Relaxed structures: Ag2TiF6

In Ag2TiF6, one Ag atom in 6 was replaced by Mn, Zn or Cd. All runs used one cell of 27 atoms, in which the atoms and the lattice relaxed.

Mn substituting for Ag in Ag2TiF6 (P-31m), 1 in 6, spin-polarized, relaxed in r2SCAN (VASP):
{"group": "R32", "cell": {"a": 9.508, "c": 13.852}, "sites": [["Ag", "6c", 0, 0, 0.1085], ["Ag", "9e", 0, 0.3694, 0.5], ["F", "18f", 0.0349, 0.8315, 0.7599], ["F", "18f", 0.0556, 0.5508, 0.728], ["F", "18f", 0.1034, 0.2127, 0.4121], ["Mn", "3b", 0, 0, 0.5], ["Ti", "9d", 0, 0.6334, 0]]}

Mn substituting for Ag in Ag2TiF6 (P-31m), 1 in 6, spin-polarized, relaxed in PBEsol (Quantum ESPRESSO):
{"group": "R32", "cell": {"a": 9.487, "c": 13.866}, "sites": [["Ag", "6c", 0, 0, 0.1019], ["Ag", "9e", 0, 0.3775, 0.5], ["F", "18f", 0.0277, 0.8317, 0.7579], ["F", "18f", 0.0447, 0.552, 0.729], ["F", "18f", 0.0998, 0.2137, 0.4129], ["Mn", "3b", 0, 0, 0.5], ["Ti", "9d", 0, 0.628, 0]]}

Zn substituting for Ag in Ag2TiF6 (P-31m), 1 in 6, relaxed in r2SCAN (VASP):
{"group": "R32", "cell": {"a": 9.46, "c": 13.733}, "sites": [["Ag", "6c", 0, 0, 0.1035], ["Ag", "9e", 0, 0.3724, 0.5], ["F", "18f", 0.0245, 0.8277, 0.7625], ["F", "18f", 0.0473, 0.5464, 0.7243], ["F", "18f", 0.0992, 0.207, 0.4139], ["Ti", "9d", 0, 0.6286, 0], ["Zn", "3b", 0, 0, 0.5]]}

Zn substituting for Ag in Ag2TiF6 (P-31m), 1 in 6, relaxed in PBEsol (Quantum ESPRESSO):
{"group": "R32", "cell": {"a": 9.425, "c": 13.808}, "sites": [["Ag", "6c", 0, 0, 0.1019], ["Ag", "9e", 0, 0.376, 0.5], ["F", "18f", 0.0234, 0.8296, 0.7598], ["F", "18f", 0.0446, 0.5491, 0.7259], ["F", "18f", 0.0987, 0.2086, 0.4145], ["Ti", "9d", 0, 0.6271, 0], ["Zn", "3b", 0, 0, 0.5]]}

Cd substituting for Ag in Ag2TiF6 (P-31m), 1 in 6, relaxed in r2SCAN (VASP):
{"group": "R32", "cell": {"a": 9.613, "c": 13.919}, "sites": [["Ag", "6c", 0, 0, 0.1042], ["Ag", "9e", 0, 0.3776, 0.5], ["Cd", "3b", 0, 0, 0.5], ["F", "18f", 0.0349, 0.836, 0.755], ["F", "18f", 0.046, 0.5579, 0.734], ["F", "18f", 0.1001, 0.2244, 0.4097], ["Ti", "9d", 0, 0.6287, 0]]}

Cd substituting for Ag in Ag2TiF6 (P-31m), 1 in 6, relaxed in PBEsol (Quantum ESPRESSO):
{"group": "R32", "cell": {"a": 9.568, "c": 13.982}, "sites": [["Ag", "6c", 0, 0, 0.1022], ["Ag", "9e", 0, 0.3798, 0.5], ["Cd", "3b", 0, 0, 0.5], ["F", "18f", 0.0359, 0.8374, 0.7528], ["F", "18f", 0.0456, 0.5595, 0.7346], ["F", "18f", 0.1008, 0.2257, 0.4104], ["Ti", "9d", 0, 0.6288, 0]]}
